Relaxed surfaces of Y2ZrCo2 (Immm)

Miller indices refer to the conventional cell with roughly a = 3.8 Å, b = 5.8 Å, c = 9.3 Å. A slab's termination, or an adsorbate's site, needn't be the most stable one. Unless it was free, the lattice is the bulk crystal's, which may come from another functional.

A (114) slab (20 Co, 20 Y and 10 Zr atoms), relaxed in RPBE:
50
Lattice="10.1304 0 0 1.4892 11.0025 0 0 0 24.0323" pbc="T T F"
Y 4.362 3.998 7.754
Y 10.172 9.499 7.754
Zr 1.257 5.338 8.29
Zr 7.066 10.839 8.29
Co 1.965 2.873 8.372
Co 7.775 8.374 8.372
Y 7.783 5.364 8.814
Y 3.463 10.865 8.814
Co 4.014 1.602 9.085
Co 9.823 7.103 9.085
Y 9.592 2.218 9.506
Y 5.271 7.719 9.506
Co 7.474 0.166 9.796
Co 3.154 5.668 9.796
Zr 6.258 2.462 9.968
Zr 1.937 7.963 9.968
Co 5.344 4.867 10.214
Co 11.154 10.369 10.214
Y 2.655 3.187 10.86
Y 8.465 8.688 10.86
Y 4.407 0.012 11.49
Co 8.043 3.635 11.514
Y 10.217 5.513 11.49
Co 3.722 9.136 11.514
Zr 1.07 0.433 12.016
Zr 6.88 5.934 12.016
Y 7.864 0.854 12.543
Co 10.038 2.732 12.518
Y 3.543 6.355 12.543
Co 5.717 8.234 12.518
Y 5.295 3.18 13.173
Y 11.105 8.682 13.173
Co 2.606 1.5 13.818
Co 8.416 7.001 13.818
Zr 1.692 3.905 14.064
Zr 7.502 9.406 14.064
Co 4.796 0.699 14.236
Co 10.606 6.201 14.236
Y 8.488 4.149 14.526
Y 4.168 9.651 14.526
Co 3.936 4.765 14.947
Co 9.746 10.266 14.947
Y 0.167 1.003 15.218
Y 5.976 6.504 15.218
Zr 6.693 1.029 15.742
Co 5.985 3.494 15.66
Zr 2.373 6.531 15.742
Co 1.664 8.996 15.66
Y 3.588 2.369 16.279
Y 9.398 7.87 16.279

A (114) slab with H added as an adsorbate (20 Co, 1 H, 20 Y and 10 Zr atoms), relaxed in RPBE with the first 26 atoms held:
51
Lattice="10.1304 0 0 1.4892 11.0025 0 0 0 24.0323" pbc="T T F"
Y 4.362 3.998 6.504
Y 10.172 9.499 6.504
Zr 1.257 5.338 7.04
Zr 7.066 10.839 7.04
Co 1.965 2.873 7.122
Co 7.775 8.374 7.122
Y 7.783 5.364 7.564
Y 3.463 10.865 7.564
Co 4.014 1.602 7.835
Co 9.823 7.103 7.835
Y 9.592 2.218 8.256
Y 5.271 7.719 8.256
Co 7.474 0.166 8.546
Co 3.154 5.668 8.546
Zr 6.258 2.462 8.718
Zr 1.937 7.963 8.718
Co 5.344 4.867 8.964
Co 11.154 10.369 8.964
Y 2.655 3.187 9.61
Y 8.465 8.688 9.61
Y 4.407 0.012 10.24
Y 10.217 5.513 10.24
Co 8.043 3.635 10.264
Co 3.722 9.136 10.264
Zr 1.07 0.433 10.766
Zr 6.88 5.934 10.766
Y 7.865 0.858 11.276
Co 10.045 2.737 11.269
Y 3.549 6.349 11.289
Co 5.714 8.237 11.274
Y 5.294 3.169 11.921
Y 11.109 8.682 11.903
Co 2.613 1.504 12.565
Co 8.43 7.002 12.562
Zr 1.702 3.911 12.814
Zr 7.497 9.403 12.807
Co 4.789 0.686 13.008
Co 10.627 6.206 12.98
Y 8.496 4.157 13.276
Y 4.156 9.654 13.31
Co 9.769 10.273 13.645
Co 3.954 4.775 13.695
Y 0.16 1.035 13.959
Y 5.998 6.505 13.958
Co 6 3.498 14.403
Zr 6.697 1.034 14.487
Zr 2.389 6.575 14.497
Co 1.679 9.065 14.45
Y 3.596 2.393 15.032
Y 9.418 7.912 15.015
H 3.062 8.58 15.17

A (114) slab with H added as an adsorbate (20 Co, 1 H, 20 Y and 10 Zr atoms), relaxed in RPBE with the first 26 atoms held:
51
Lattice="10.1304 0 0 1.4892 11.0025 0 0 0 24.0323" pbc="T T F"
Y 4.362 3.998 6.504
Y 10.172 9.499 6.504
Zr 1.257 5.338 7.04
Zr 7.066 10.839 7.04
Co 1.965 2.873 7.122
Co 7.775 8.374 7.122
Y 7.783 5.364 7.564
Y 3.463 10.865 7.564
Co 4.014 1.602 7.835
Co 9.823 7.103 7.835
Y 9.592 2.218 8.256
Y 5.271 7.719 8.256
Co 7.474 0.166 8.546
Co 3.154 5.668 8.546
Zr 6.258 2.462 8.718
Zr 1.937 7.963 8.718
Co 5.344 4.867 8.964
Co 11.154 10.369 8.964
Y 2.655 3.187 9.61
Y 8.465 8.688 9.61
Y 4.407 0.012 10.24
Y 10.217 5.513 10.24
Co 8.043 3.635 10.264
Co 3.722 9.136 10.264
Zr 1.07 0.433 10.766
Zr 6.88 5.934 10.766
Co 10.068 2.755 11.193
Y 7.871 0.861 11.288
Y 3.548 6.354 11.298
Co 5.712 8.228 11.264
Y 5.298 3.185 11.936
Y 11.112 8.691 11.917
Co 2.619 1.529 12.548
Co 8.441 6.994 12.559
Zr 7.504 9.383 12.797
Zr 1.586 3.878 12.937
Co 4.808 0.694 12.959
Co 10.619 6.214 13.001
Y 8.507 4.118 13.313
Y 4.179 9.661 13.273
Co 3.883 4.735 13.711
Co 9.747 10.258 13.682
Y 0.167 1.023 13.966
Y 5.971 6.473 13.961
H 10.399 3.241 14.438
Co 5.991 3.482 14.422
Co 1.673 9.022 14.412
Zr 6.691 0.997 14.48
Zr 2.402 6.589 14.478
Y 3.632 2.309 15.019
Y 9.4 7.874 15.022

A (114) slab with H added as an adsorbate (20 Co, 1 H, 20 Y and 10 Zr atoms), relaxed in RPBE with the first 26 atoms held:
51
Lattice="10.1304 0 0 1.4892 11.0025 0 0 0 24.0323" pbc="T T F"
Y 4.362 3.998 6.504
Y 10.172 9.499 6.504
Zr 1.257 5.338 7.04
Zr 7.066 10.839 7.04
Co 1.965 2.873 7.122
Co 7.775 8.374 7.122
Y 7.783 5.364 7.564
Y 3.463 10.865 7.564
Co 4.014 1.602 7.835
Co 9.823 7.103 7.835
Y 9.592 2.218 8.256
Y 5.271 7.719 8.256
Co 7.474 0.166 8.546
Co 3.154 5.668 8.546
Zr 6.258 2.462 8.718
Zr 1.937 7.963 8.718
Co 5.344 4.867 8.964
Co 11.154 10.369 8.964
Y 2.655 3.187 9.61
Y 8.465 8.688 9.61
Y 4.407 0.012 10.24
Y 10.217 5.513 10.24
Co 8.043 3.635 10.264
Co 3.722 9.136 10.264
Zr 1.07 0.433 10.766
Zr 6.88 5.934 10.766
Co 10.047 2.734 11.249
Co 5.705 8.229 11.24
Y 7.867 0.855 11.282
Y 3.544 6.351 11.303
Y 5.297 3.175 11.924
Y 11.107 8.677 11.883
Co 2.604 1.507 12.557
Co 8.434 6.995 12.556
Zr 1.68 3.901 12.829
Zr 7.479 9.375 12.786
Co 4.783 0.685 12.984
Co 10.643 6.218 13.016
Y 8.508 4.136 13.276
Y 4.173 9.646 13.302
Co 9.715 10.235 13.629
Co 3.938 4.762 13.7
Y 0.184 0.895 14.012
Y 6 6.483 13.966
Co 6 3.485 14.407
Co 1.73 8.965 14.432
Zr 6.692 1.004 14.467
Zr 2.409 6.525 14.526
Y 3.6 2.357 15.018
Y 9.405 7.903 15.017
H 2.732 10.054 15.134

A (114) slab with H added as an adsorbate (20 Co, 1 H, 20 Y and 10 Zr atoms), relaxed in RPBE with the first 26 atoms held:
51
Lattice="10.1304 0 0 1.4892 11.0025 0 0 0 24.0323" pbc="T T F"
Y 4.362 3.998 6.504
Y 10.172 9.499 6.504
Zr 1.257 5.338 7.04
Zr 7.066 10.839 7.04
Co 1.965 2.873 7.122
Co 7.775 8.374 7.122
Y 7.783 5.364 7.564
Y 3.463 10.865 7.564
Co 4.014 1.602 7.835
Co 9.823 7.103 7.835
Y 9.592 2.218 8.256
Y 5.271 7.719 8.256
Co 7.474 0.166 8.546
Co 3.154 5.668 8.546
Zr 6.258 2.462 8.718
Zr 1.937 7.963 8.718
Co 5.344 4.867 8.964
Co 11.154 10.369 8.964
Y 2.655 3.187 9.61
Y 8.465 8.688 9.61
Y 4.407 0.012 10.24
Y 10.217 5.513 10.24
Co 8.043 3.635 10.264
Co 3.722 9.136 10.264
Zr 1.07 0.433 10.766
Zr 6.88 5.934 10.766
Y 7.862 0.857 11.287
Co 10.039 2.738 11.286
Y 3.539 6.344 11.297
Co 5.707 8.227 11.274
Y 11.11 8.682 11.935
Y 5.292 3.202 11.964
Co 2.602 1.506 12.571
Co 8.4 7.007 12.581
Zr 1.712 3.919 12.821
Zr 7.482 9.411 12.807
Co 4.794 0.705 12.978
Co 10.586 6.194 12.968
Y 8.486 4.148 13.278
Y 4.156 9.659 13.278
Co 9.736 10.261 13.689
Co 3.881 4.753 13.908
Y 5.946 6.487 13.936
Y 0.165 1.019 13.961
Co 1.644 9.076 14.439
Zr 6.7 1.014 14.491
Co 6.044 3.449 14.454
Zr 2.299 6.61 14.495
Y 3.586 2.313 15.048
Y 9.349 7.889 15.031
H 3.417 4.76 15.429
